Relaxed structures: amorphous Y0.8Sm0.2O1.5 on GaN

The learned potential PET-MAD made the insulator by melting and quenching. DFT then relaxed each cell, the stacks only partly.

A cell of the glass alone (60 O, 8 Sm and 32 Y atoms), relaxed in r2SCAN:
100
Lattice="11.7998 0.0217 0.4412 0.0217 11.3233 0.201 0.4412 0.201 11.2807" pbc="T T T"
Y 6.327 9.964 0.434
O 4.534 4.87 0.483
Y 7.972 1.54 0.562
Y 9.213 7.524 0.62
O 10.454 5.616 1.136
O 0.441 1.345 1.334
O 6.712 3.361 1.263
O 1.162 4.531 1.285
O 9.572 2.924 1.356
O 7.482 6.281 1.385
O 5.35 8.173 1.361
O 6.233 0.388 1.518
O 2.043 7.354 1.461
O 9.355 0.233 1.721
O 7.988 9.057 1.824
O 3.359 2.092 1.873
O 2.942 10.219 1.91
O 11.56 9.71 2.202
Y 8.517 4.584 2.344
Y 4.928 3.816 2.476
Y 11.831 6.484 2.678
Y 3.72 8.208 2.718
Y 1.4 2.914 2.762
Y 4.6 0.369 2.909
O 9.877 7.431 3.001
Y 1.125 10.739 3.101
Y 10.1 1.73 3.181
Y 6.908 7.657 3.151
Y 9.57 9.689 3.25
O 4.94 5.928 3.464
O 8.372 2.883 3.803
O 5.333 9.423 3.918
O 5.129 2.221 4.078
O 11.143 3.712 4.125
O 0.529 1.174 4.205
O 2.354 4.213 4.22
O 9.278 0.11 4.535
O 8.09 5.661 4.556
O 2.824 7.822 4.613
O 3.02 11.002 4.667
O 8.17 8.69 4.782
O 11.789 6.577 4.871
O 11.65 9.685 5.059
Y 3.595 5.773 5.185
Y 9.556 6.997 5.362
Y 0.465 4.61 5.475
Y 9.107 3.637 5.638
Y 0.955 8.091 5.705
Y 2.187 1.154 5.85
Y 4.15 9.326 5.806
Sm 7.504 10.493 6.009
Y 5.694 2.685 6.102
Y 10.819 11.344 6.291
O 4.761 7.249 6.51
O 1.462 3.058 6.809
O 4.55 4.495 6.837
O 10.28 5.139 6.813
O 1.659 6.148 6.768
O 6.917 1.139 7.035
O 10.093 2.057 7.003
O 7.447 3.938 6.969
Sm 6.581 6.017 6.988
O 0.672 0.22 7.148
O 3.979 1.592 7.071
O 5.638 10.015 7.193
O 2.435 9.051 7.264
O 8.438 7.173 7.353
O 9.127 10.546 7.587
O 11.382 8.242 7.898
Y 3.073 3.432 8.299
Sm 3.341 7.179 8.295
Y 8.572 1.273 8.519
Sm 5.293 0.287 8.561
Sm 11.718 2.213 8.707
Y 0.769 9.697 8.694
Y 9.072 5.002 8.785
Y 9.264 8.628 8.824
Y 12.039 6.378 9.12
O 6.756 5.583 9.281
O 2.419 5.299 9.359
O 11.193 4.336 9.466
O 4.492 2.363 9.715
O 1.578 7.893 9.73
O 1.611 2.492 9.82
O 8.297 3.141 9.792
O 9.928 6.724 9.833
O 7.202 0.475 9.996
O 10.273 1.199 10.146
O 4.281 7.525 10.311
Sm 6.205 3.665 10.39
O 7.75 8.524 10.442
O 1.657 10.826 10.425
O 10.709 9.459 10.519
O 4.531 10.684 10.663
Y 6.352 6.94 11.068
Sm 3.008 1.237 11.151
Y 2.963 9.214 11.182
Y 3.044 5.889 11.357
Sm 11.816 3.821 11.617
Y 11.406 11.199 11.793

A cell of the glass alone (60 O, 8 Sm and 32 Y atoms), relaxed in r2SCAN:
100
Lattice="11.5992 0.0328 0.3258 0.0328 11.3687 -0.0673 0.3258 -0.0673 11.6038" pbc="T T T"
O 3.442 4.968 0.164
Y 10.156 5.17 0.409
O 8.119 1.338 0.454
Y 1.734 6.21 0.585
Y 8.139 8.352 0.857
O 8.511 3.901 0.988
O 6.349 6.998 0.976
O 9.92 9.693 0.973
Sm 6.331 0.214 1.062
Y 3.996 2.969 1.134
O 1.871 10.531 1.161
O 10.874 1.006 1.276
O 3.506 7.869 1.268
O 0.342 7.981 1.53
O 0.161 5.187 1.797
O 1.996 2.237 1.895
O 9.084 6.564 1.988
Sm 7.125 5.172 2.306
O 7.028 9.577 2.286
O 4.612 1.16 2.384
Y 9.017 2.013 2.426
Y 11.199 10.627 2.422
Y 2.067 8.748 2.633
O 5.064 4.08 2.789
O 7.292 0.887 3.049
Y 5.424 8.383 2.974
Y 0.702 3.483 3.254
Y 2.698 0.543 3.351
Y 10.673 6.933 3.472
O 9.806 0.033 3.826
O 1.044 10.391 3.845
O 7.7 3.55 3.85
O 6.179 6.576 3.899
O 10.419 2.647 4.033
O 3.663 9.434 4.002
Y 5.814 2.138 4.125
O 1.191 7.408 4.288
Y 7.942 10.613 4.39
O 1.356 1.786 4.522
Sm 4.346 5.281 4.607
O 2.218 4.389 4.832
O 10.737 5.232 4.83
O 9.312 8.08 5.073
O 6.291 9.205 5.069
O 3.896 0.967 5.195
Y 9.136 3.887 5.406
O 6.709 0.755 5.644
Sm 11.1 0.714 5.657
O 4.98 3.605 5.748
Y 1.905 9.059 5.662
Sm 0.761 5.746 5.903
Sm 7.188 7.25 5.877
Y 5.034 10.693 6.093
Y 2.664 2.533 6.207
O 5.043 6.472 6.542
O 0.241 10.035 6.535
O 9.081 10.784 6.474
O 9.729 2.348 6.815
O 7.811 5.157 6.912
Y 9.953 8.89 7.087
O 0.919 1.428 7.17
O 1.798 7.262 7.233
O 3.398 9.604 7.174
Y 7.896 1.049 7.522
O 10.598 6.691 7.716
Y 5.682 4.297 7.779
O 1.065 4.375 7.876
Y 3.803 7.442 8.031
O 7.95 8.055 8.039
O 3.798 2.715 8.145
O 6.115 11.046 8.088
Y 1.196 11.022 8.38
O 6.622 2.519 8.661
Y 10.972 2.68 8.696
Y 8.726 5.979 8.792
Y 0.502 6.3 8.929
O 4.155 5.462 9.027
O 9.136 1.456 9.363
Y 6.674 9.443 9.408
Sm 4.856 1.199 9.616
Y 2.708 3.948 9.603
O 11.217 9.831 9.637
O 9.845 4.306 9.824
O 4.987 8.081 9.818
O 6.954 5.147 9.894
O 2.669 10.987 9.972
O 11.877 1.284 10.165
O 1.975 7.633 10.363
Y 7.904 2.95 10.574
O 0.967 4.995 10.662
O 10.306 6.982 10.756
O 3.217 2.287 10.858
Y 5.349 6.193 10.94
O 8.084 9.834 10.921
O 5.331 10.626 10.924
Sm 9.93 0.066 10.969
Y 3.578 9.39 11.106
Y 11.635 8.585 11.321
O 5.945 2.162 11.418
Y 1.647 1.013 11.593

A cell of the glass alone (60 O, 8 Sm and 32 Y atoms), relaxed in r2SCAN:
100
Lattice="11.6047 -0.0965 0.0653 -0.0965 11.3356 -0.0849 0.0653 -0.0849 11.7759" pbc="T T T"
Y 0.783 3.281 0.019
O 0.516 7.301 -0.031
O 4.425 4.984 0.089
O 3.071 8.263 0.298
O 10.625 4.679 0.518
Y 8.915 3.284 0.607
Sm 6.846 0.48 1.01
O 11.123 1.58 0.972
O 1.804 5.037 1.049
Y 9.011 8.766 1.048
O 6.848 7.926 1.209
O 2.306 2.159 1.41
Y 6.349 5.818 1.351
O 5.004 10.37 1.503
O 1.755 10.519 1.691
Y 0.041 6.142 1.89
Y 3.481 3.957 1.965
O 5.258 1.991 2.103
O 7.841 10.275 2.128
O 8.238 1.79 2.185
Y 3.615 0.54 2.381
O 8.004 4.624 2.398
O 9.987 7.467 2.54
Y 2.919 8.656 2.534
Y 0.474 0.797 2.672
O 5.341 4.743 2.862
O 4.577 7.413 2.866
Y 6.157 9.017 3.093
O 10.629 10.325 3.136
O 1.205 7.567 3.346
Sm 6.704 3.076 3.54
Y 8.914 0.227 3.708
O 11.099 5.012 3.844
O 2.844 4.515 3.942
Sm 8.869 6.066 3.97
O 3.891 10.133 3.965
O 2.307 1.242 4.114
O 6.87 7.155 4.308
Y 11.152 8.643 4.428
Y 4.89 6.02 4.645
O 10.777 1.289 4.689
O 7.319 10.049 4.777
O 7.739 1.632 4.962
Y 1.408 5.898 4.953
Y 10.622 3.395 5.33
Y 2.943 2.986 5.478
O 5.241 3.917 5.545
O 9.4 7.821 5.486
Y 2.685 11.018 5.599
O 9.143 4.869 5.917
O 0.607 10.073 5.881
O 3.188 6.364 6.016
Sm 6.452 0.274 6.099
O 0.989 4.007 6.077
O 4.395 1.208 6.232
Y 7.337 8.304 6.217
O 0.327 7.273 6.272
Y 11.264 0.432 6.831
O 5.516 7.266 6.839
O 1.685 1.221 7.232
Y 10.004 6.52 7.212
O 10.69 2.518 7.448
Y 5.358 2.884 7.493
O 3.044 9.966 7.499
O 3.263 3.701 7.7
O 6.479 10.028 7.666
O 7.157 1.601 7.882
Sm 4.092 5.831 7.933
Y 1.233 8.56 7.854
O 8.276 7.617 8.107
Y 1.147 3.305 8.281
Y 4.709 8.818 8.294
O 10.095 11.086 8.58
Sm 8.915 2.932 8.679
O 6.062 4.479 8.855
O 11.026 7.708 8.946
O 9.377 5.127 8.956
O 2.769 7.339 8.962
Y 2.895 0.393 9.107
O 4.75 1.767 9.447
Y 6.471 0.237 9.518
Sm 9.227 9.145 9.525
Y 7.43 6.18 9.648
O 5.513 7.315 9.83
O 1.25 10.333 9.753
O 4.568 10.345 9.914
O 1.342 1.852 10.023
O 1.102 4.812 9.978
O 10.038 2.445 10.472
Y 10.78 6.003 10.482
Y 11.121 0.501 10.577
Y 5.656 3.393 10.734
O 7.35 10.156 10.88
O 7.2 1.835 11.033
O 8.961 7.323 10.968
Y 2.607 6.23 11.141
O 7.392 4.645 11.406
Sm 5.338 8.838 11.516
O 10.507 9.84 11.471
Y 1.112 9.318 11.63

A cell of the glass alone (60 O, 8 Sm and 32 Y atoms), relaxed in r2SCAN:
100
Lattice="11.4984 0.0019 0.1845 0.0019 11.5165 0.2809 0.1845 0.2809 11.6908" pbc="T T T"
O 1.247 2.995 0.219
O 3.638 7.992 0.284
Y 0.156 10.697 0.33
Sm 10.13 7.68 0.486
Y 7.688 11.011 0.47
O 4.166 1.037 0.577
O 2.21 10.923 0.591
Sm 7.88 4.914 0.758
O 5.795 10.02 0.879
O 6.407 6.682 1.038
O 3.696 4.481 1.07
O 0.648 6.67 1.117
Y 10.192 2.274 1.274
O 8.613 9.307 1.599
Sm 2.316 1.44 1.684
Y 1.543 4.691 1.75
O 11.194 9.217 1.934
O 8.518 0.735 2.022
O 9.098 6.398 1.95
Y 3.948 10.001 2.043
O 6.078 3.194 2.13
O 11.509 0.657 2.338
O 8.8 3.574 2.352
Y 7.16 7.871 2.595
O 11.304 3.833 2.94
Y 0.763 7.751 3.073
Y 4.456 4.283 3.247
Y 9.775 10.525 3.215
O 2.431 2.997 3.301
Y 7.546 2.127 3.486
O 2.57 8.803 3.467
O 5.439 8.991 3.504
O 3.182 11.554 3.488
O 2.456 5.857 3.608
Y 9.628 5.208 3.664
O 5.545 6.067 3.916
Sm 0.287 2.114 4.146
O 8.346 7.091 4.423
O 6.187 0.669 4.492
Y 4.024 7.49 4.552
O 11.239 9.383 4.626
O 9.55 1.48 4.861
O 11.231 6.455 4.908
Y 4.093 1.203 4.966
O 8.097 4.227 5.022
O 8.5 9.954 4.955
Sm 1.777 10.361 5.004
O 4.555 3.363 5.254
Y 6.142 10.021 5.34
O 1.736 1.04 5.58
Y 1.553 5.247 5.553
Y 6.861 6.07 5.705
Y 9.748 8.116 5.765
O 3.985 10.42 5.898
O 11.507 3.515 6.086
O 5.562 7.883 6.226
O 2.912 6.696 6.329
Sm 9.28 3.244 6.557
Y 8.984 11.458 6.657
O 1.422 9.825 7.162
O 4.509 1.23 7.274
O 8.329 6.992 7.325
Y 4.464 3.439 7.449
O 7.039 10.48 7.383
Y 1.016 2.099 7.497
O 8.121 1.635 7.609
O 2.383 3.939 7.564
O 5.792 5.225 7.589
O 9.783 9.557 7.628
O 10.617 0.857 7.827
Y 4.336 7.07 7.991
Y 3.313 10.635 7.95
Y 7.866 8.839 8.535
Sm 6.42 0.58 8.593
O 8.953 4.198 8.557
Y 11.511 10.412 8.748
O 1.739 0.376 8.852
Y 7.382 5.697 9.058
O 3.464 8.761 9.108
O 11.614 3.218 9.348
O 6.169 7.614 9.442
Y 9.446 2.072 9.637
O 4.068 2.917 9.792
O 4.608 11.094 9.809
Y 2.161 4.283 9.9
Y 10.499 5.072 9.877
O 3.492 6.076 9.888
O 0.82 6.087 10.06
O 7.464 10.269 10.155
Y 3.265 0.935 10.368
O 7.297 1.597 10.541
O 0.254 9.301 10.519
O 9.043 6.573 10.619
Y 2.088 7.808 10.613
Y 5.369 9.298 10.73
O 6.426 4.868 10.825
O 10.142 0.719 11.236
O 9.559 3.7 11.295
Y 4.879 6.272 11.63
Sm 5.706 2.886 11.655

A cell of the glass alone (60 O, 8 Sm and 32 Y atoms), relaxed in r2SCAN:
100
Lattice="11.8689 -0.0491 0.3512 -0.0491 11.5512 0.0905 0.3512 0.0905 11.5957" pbc="T T T"
O 7.563 1.387 0.339
Y 4.147 7.64 0.403
Y 1.051 10.114 0.452
O 1.357 2.464 0.636
O 11.673 5.901 0.587
O 4.237 3.507 0.866
O 2.796 5.943 0.948
O 7.564 10.132 1.031
O 11.041 0.058 1.169
O 2.495 8.657 1.495
O 5.043 0.552 1.568
Sm 6.426 2.643 1.721
Y 9.885 4.969 1.676
O 9.153 7.138 1.825
O 11.558 8.614 1.836
Y 3.231 1.78 1.9
O 5.518 6.846 1.905
O 1.926 11.452 1.947
Y 8.904 0.004 2.009
Y 1.063 6.784 2.013
O 7.857 4.304 2.394
Sm 7.163 8.452 2.378
Y 4.153 5.068 2.488
Sm 0.218 1.217 2.556
O 7.419 1.221 3.136
O 11.241 5.273 3.412
O 4.734 2.718 3.459
Sm 2.088 9.702 3.534
O 1.794 2.493 3.627
O 2.389 5.571 3.625
Y 10.196 8.037 3.646
O 9.177 9.931 3.631
Y 5.549 0.179 3.807
O 10.069 1.055 3.862
Y 7.236 5.538 4.04
O 0.486 7.944 4.009
O 6.339 9.78 4.033
O 0.652 11.333 4.418
Y 0.83 4.336 4.483
O 5.144 5.385 4.453
O 8.022 7.474 4.465
O 3.498 11.242 4.718
O 3.349 8.446 4.843
Y 8.341 1.865 5.064
Y 10.489 10.901 5.411
Y 2.153 1.123 5.544
O 7.388 3.995 5.533
O 6.207 1.395 5.635
Y 5.162 3.325 5.566
Y 3.54 6.475 5.569
Y 7.677 9.358 5.727
O 10.171 8.783 5.983
O 0.948 2.9 6.238
O 1.543 5.671 6.218
O 9.772 2.807 6.39
O 8.474 11.406 6.428
Y 11.905 7.38 6.462
Y 3.607 9.735 6.527
O 3.642 2.193 6.891
O 4.331 4.897 7.071
O 5.672 10.086 7.116
O 10.281 6.082 7.347
Y 8.654 4.41 7.381
O 1.375 8.534 7.406
O 4.04 7.802 7.522
O 2.345 11.336 7.508
O 11.154 11.427 7.467
Y 2.3 4.023 7.665
Sm 6.184 0.626 7.778
Y 11.188 2.095 7.851
O 7.95 9.004 8.015
O 7.209 6.235 8.451
O 7.073 3.182 8.602
Sm 0.6 10.262 8.623
Y 9.256 10.746 8.581
Y 9.191 7.353 8.678
Sm 5.898 8.274 8.758
Y 5.47 4.782 8.91
Y 3.055 1.258 9.039
O 9.952 3.625 8.956
Y 2.446 7.361 9.036
O 0.932 2.784 9.097
O 1.565 5.457 9.276
O 7.677 0.277 9.409
O 3.738 3.448 9.445
O 4.893 0.448 9.632
O 10.402 9.112 9.605
O 10.371 0.927 9.695
O 4.446 6.601 10.004
Y 8.631 2.22 10.072
Y 11.323 4.812 10.166
O 1.239 8.692 10.336
O 1.474 11.618 10.282
O 9.874 6.366 10.486
O 5.647 9.195 10.823
Y 11.908 1.619 11.199
Sm 2.661 4.322 11.181
Y 6.341 11.277 11.381
Y 10.913 7.919 11.611
O 10.574 3.41 11.729

A periodic stack with two interfaces, and hydrogen caps where the channel is cut (120 Ga, 18 H, 120 N, 69 O, 8 Sm and 32 Y atoms), relaxed in r2SCAN:
367
Lattice="9.5674 5.5237 0 -9.5674 5.5237 0 0 0 45.9125" pbc="T T T"
Ga -1.609 2.778 0.038
Ga -3.186 5.509 0.01
Ga -1.601 8.295 0.016
Ga -4.774 8.281 0.394
N 0.009 1.856 0.633
N -4.783 4.579 0.629
N 1.567 4.59 0.632
N 4.757 4.619 0.625
N 7.937 4.605 0.646
N -7.987 4.663 0.602
N 6.35 7.332 0.595
N -0.005 7.354 0.61
N 3.156 7.389 0.611
N -1.591 4.622 0.661
N -6.373 7.353 0.676
N -3.183 7.354 0.692
Ga 0.001 1.841 2.575
Ga -7.979 4.611 2.559
Ga -4.784 4.594 2.573
Ga -1.586 4.607 2.587
Ga 1.583 4.603 2.571
Ga 4.783 4.635 2.614
Ga 7.968 4.609 2.579
Ga -6.401 7.351 2.637
Ga -3.167 7.351 2.645
Ga 0.006 7.357 2.565
Ga 3.185 7.377 2.563
Ga 6.371 7.362 2.555
N 0 0 3.237
N -4.784 2.762 3.237
N -1.595 2.762 3.237
N 1.595 2.762 3.237
N 4.784 2.762 3.237
N -6.378 5.524 3.237
N -3.189 5.524 3.237
N 0 5.524 3.237
N 3.189 5.524 3.237
N 6.378 5.524 3.237
N -1.595 8.286 3.237
N 1.595 8.286 3.237
Ga 0 0 5.194
Ga -4.784 2.762 5.194
Ga -1.595 2.762 5.194
Ga 1.595 2.762 5.194
Ga 4.784 2.762 5.194
Ga -6.378 5.524 5.194
Ga -3.189 5.524 5.194
Ga 0 5.524 5.194
Ga 3.189 5.524 5.194
Ga 6.378 5.524 5.194
Ga -1.595 8.286 5.194
Ga 1.595 8.286 5.194
N -3.189 1.841 5.835
N 0 1.841 5.835
N 3.189 1.841 5.835
N -7.973 4.603 5.835
N -4.784 4.603 5.835
N -1.595 4.603 5.835
N 1.595 4.603 5.835
N 4.784 4.603 5.835
N 7.973 4.603 5.835
N -3.189 7.365 5.835
N 0 7.365 5.835
N 3.189 7.365 5.835
Ga -3.189 1.841 7.791
Ga 0 1.841 7.791
Ga 3.189 1.841 7.791
Ga -7.973 4.603 7.791
Ga -4.784 4.603 7.791
Ga -1.595 4.603 7.791
Ga 1.595 4.603 7.791
Ga 4.784 4.603 7.791
Ga 7.973 4.603 7.791
Ga -3.189 7.365 7.791
Ga 0 7.365 7.791
Ga 3.189 7.365 7.791
N 0 0 8.432
N -4.784 2.762 8.432
N -1.595 2.762 8.432
N 1.595 2.762 8.432
N 4.784 2.762 8.432
N -6.378 5.524 8.432
N -3.189 5.524 8.432
N 0 5.524 8.432
N 3.189 5.524 8.432
N 6.378 5.524 8.432
N -1.595 8.286 8.432
N 1.595 8.286 8.432
Ga 0 0 10.389
Ga -4.784 2.762 10.389
Ga -1.595 2.762 10.389
Ga 1.595 2.762 10.389
Ga 4.784 2.762 10.389
Ga -6.378 5.524 10.389
Ga -3.189 5.524 10.389
Ga 0 5.524 10.389
Ga 3.189 5.524 10.389
Ga 6.378 5.524 10.389
Ga -1.595 8.286 10.389
Ga 1.595 8.286 10.389
N -3.189 1.841 11.029
N 0 1.841 11.029
N 3.189 1.841 11.029
N -7.973 4.603 11.029
N -4.784 4.603 11.029
N -1.595 4.603 11.029
N 1.595 4.603 11.029
N 4.784 4.603 11.029
N 7.973 4.603 11.029
N -3.189 7.365 11.029
N 0 7.365 11.029
N 3.189 7.365 11.029
H -3.189 1.841 12.049
H 0 1.841 12.049
H 3.189 1.841 12.049
H -7.973 4.603 12.049
H -1.595 4.603 12.049
H 4.784 4.603 12.049
H -3.189 7.365 12.049
H 0 7.365 12.049
H 3.189 7.365 12.049
H -3.189 1.841 16.009
H 0 1.841 16.009
H 3.189 1.841 16.009
H -7.973 4.603 16.009
H -1.595 4.603 16.009
H 4.784 4.603 16.009
H -3.189 7.365 16.009
H 0 7.365 16.009
H 3.189 7.365 16.009
N -3.189 1.841 17.029
N 0 1.841 17.029
N 3.189 1.841 17.029
N -7.973 4.603 17.029
N -4.784 4.603 17.029
N -1.595 4.603 17.029
N 1.595 4.603 17.029
N 4.784 4.603 17.029
N 7.973 4.603 17.029
N -3.189 7.365 17.029
N 0 7.365 17.029
N 3.189 7.365 17.029
Ga 0 0 17.669
Ga -4.784 2.762 17.669
Ga -1.595 2.762 17.669
Ga 1.595 2.762 17.669
Ga 4.784 2.762 17.669
Ga -6.378 5.524 17.669
Ga -3.189 5.524 17.669
Ga 0 5.524 17.669
Ga 3.189 5.524 17.669
Ga 6.378 5.524 17.669
Ga -1.595 8.286 17.669
Ga 1.595 8.286 17.669
N 0 0 19.626
N -4.784 2.762 19.626
N -1.595 2.762 19.626
N 1.595 2.762 19.626
N 4.784 2.762 19.626
N -6.378 5.524 19.626
N -3.189 5.524 19.626
N 0 5.524 19.626
N 3.189 5.524 19.626
N 6.378 5.524 19.626
N -1.595 8.286 19.626
N 1.595 8.286 19.626
Ga -3.189 1.841 20.266
Ga 0 1.841 20.266
Ga 3.189 1.841 20.266
Ga -7.973 4.603 20.266
Ga -4.784 4.603 20.266
Ga -1.595 4.603 20.266
Ga 1.595 4.603 20.266
Ga 4.784 4.603 20.266
Ga 7.973 4.603 20.266
Ga -3.189 7.365 20.266
Ga 0 7.365 20.266
Ga 3.189 7.365 20.266
N -3.189 1.841 22.223
N 0 1.841 22.223
N 3.189 1.841 22.223
N -7.973 4.603 22.223
N -4.784 4.603 22.223
N -1.595 4.603 22.223
N 1.595 4.603 22.223
N 4.784 4.603 22.223
N 7.973 4.603 22.223
N -3.189 7.365 22.223
N 0 7.365 22.223
N 3.189 7.365 22.223
Ga 0 0 22.863
Ga -4.784 2.762 22.863
Ga -1.595 2.762 22.863
Ga 1.595 2.762 22.863
Ga 4.784 2.762 22.863
Ga -6.378 5.524 22.863
Ga -3.189 5.524 22.863
Ga 0 5.524 22.863
Ga 3.189 5.524 22.863
Ga 6.378 5.524 22.863
Ga -1.595 8.286 22.863
Ga 1.595 8.286 22.863
N 0 0 24.82
N -4.784 2.762 24.82
N -1.595 2.762 24.82
N 1.595 2.762 24.82
N 4.784 2.762 24.82
N -6.378 5.524 24.82
N -3.189 5.524 24.82
N 0 5.524 24.82
N 3.189 5.524 24.82
N 6.378 5.524 24.82
N -1.595 8.286 24.82
N 1.595 8.286 24.82
Ga 4.802 4.6 25.449
Ga 7.97 4.608 25.423
Ga -3.19 7.356 25.427
Ga -0.009 1.83 25.472
Ga 3.171 1.832 25.454
Ga -3.204 1.855 25.454
Ga -4.783 4.61 25.512
Ga -1.583 4.612 25.482
Ga 1.6 4.606 25.476
Ga 0.005 7.377 25.498
Ga 3.191 7.368 25.516
Ga 1.615 10.112 25.472
N 7.979 4.625 27.339
N -3.204 7.334 27.341
N -0.054 1.772 27.442
N 3.098 1.831 27.393
N -3.242 1.917 27.391
N 1.643 4.613 27.44
N 4.9 4.567 27.387
N 1.674 10.062 27.419
N -1.513 4.631 27.451
N -4.77 4.651 27.488
N 3.202 7.339 27.504
N -0.009 7.424 27.485
Ga -4.822 8.207 27.931
Ga -1.638 2.78 28.013
Ga 1.51 2.767 28.049
Ga 6.46 5.624 28.003
Ga -1.685 8.332 27.978
Ga 0.048 10.909 27.981
Ga -6.393 5.549 28.141
Ga 3.314 5.454 28.053
Ga -3.127 5.555 28.088
Ga 0.094 5.582 28.108
Ga -4.808 2.815 28.181
Ga 1.623 8.266 28.208
O -4.99 7.996 29.744
O 3.767 5.182 29.825
O -2.092 8.538 29.767
O 0.171 10.491 29.797
O 1.14 2.742 29.877
O -1.794 2.788 29.875
O -2.907 5.604 29.919
O 6.691 5.865 29.859
O -4.867 3.012 30.033
O -6.5 5.618 30.021
O 0.319 5.808 29.974
O 1.653 8.143 30.124
Y 5.742 4.06 30.561
Sm -0.42 1.25 30.755
Y 2.88 2.415 31.093
Sm -1.192 4.559 31.062
Y -4.612 5.08 31.137
Sm -0.571 7.731 31.084
Y 2.633 6.313 31.213
Y 6.037 7.461 31.401
Y 1.736 9.971 31.439
O -3.119 3.895 32.328
O 1.454 1.041 32.391
O 2.936 4.237 32.385
O -5.1 6.884 32.405
O -1.699 1.067 32.593
O 6.202 3.851 32.646
O 4.366 6.746 32.606
O -1.599 6.437 32.748
O -0.074 9.242 32.654
O -0.26 3.75 32.951
O -6.258 4.348 32.956
O 1.377 6.764 32.961
Y -3.403 7.371 33.736
Y 7.872 4.719 33.84
Y 4.612 4.804 33.932
Y 1.461 4.702 34.038
Sm -0.05 1.825 34.141
Y -6.401 6.368 34.077
Y -2.024 4.449 34.268
Y 3.261 8.07 34.344
Y -0.019 7.478 34.553
O 1.837 2.664 34.964
O -3.778 5.556 34.958
O 3.061 5.868 35.047
O 4.624 2.809 35.09
O -1.925 8.355 35.076
O 6.241 5.391 35.23
O -0.223 5.396 35.353
O 9.071 5.618 35.461
O 1.464 8.678 35.466
O -1.498 2.821 35.628
O -6.598 5.747 36.18
O 4.441 8.261 36.192
Y -4.721 4.873 36.829
Y 7.443 6.465 36.858
Y -3.12 8.765 36.933
Y 1.024 10.42 37.003
Sm 2.999 2.467 37.069
Y 3.827 6.202 37.081
Sm -0.057 3.799 37.402
O 2.237 4.552 37.745
O 5.621 5.155 37.837
O 1.012 1.743 37.942
O -4.547 7.33 37.851
O 8.654 5.122 38.221
O -1.791 2.412 38.48
O -1.891 7.987 38.523
O 1.743 9.31 38.693
O -4.331 4.508 38.878
O 3.578 6.744 39.094
O -0.426 4.91 39.248
Y -0.138 8.656 39.819
Y 3.59 8.807 39.785
Y -0.568 1.053 39.878
Y -3.408 7.307 39.919
Y -2.431 3.91 40.002
Y 1.725 5.404 39.95
Y 5.253 5.382 40.059
O 4.959 3.344 40.829
O 1.204 7.231 40.985
O 7.088 5.77 41.071
O -4.091 2.917 41.196
O 0.141 10.436 41.238
O -1.731 8.124 41.322
O -1.164 2.663 41.379
O 1.707 3.806 41.423
O -3.083 5.633 41.362
O 3.683 5.745 41.499
O -6.521 3.955 41.775
Sm 3.535 3.848 42.648
Y -1.679 9.884 42.669
Sm -2.969 1.771 42.776
Y -4.626 4.636 42.777
Y 2.741 7.302 42.762
Y -1.633 6.528 42.871
Y 0.166 3.446 42.964
Y -8.003 4.981 43.003
O 6.277 5.325 43.953
O -0.062 5.42 43.957
O 9.294 5.527 44.039
O -6.191 5.64 44.037
O 4.738 8.253 43.964
O 1.491 8.563 44.05
O 1.87 2.698 44.056
O -1.588 2.831 44.142
O -3.186 5.616 44.115
O 3.065 5.558 44.088
O -1.771 8.242 44.125
Ga -0.007 5.511 45.827
Ga 6.362 5.488 45.793
Ga 4.761 8.267 45.835
Ga 1.621 2.75 45.881
Ga -6.34 5.533 45.872
Ga 3.129 5.54 45.891
Ga 9.498 5.553 45.872
Ga 1.552 8.337 45.875
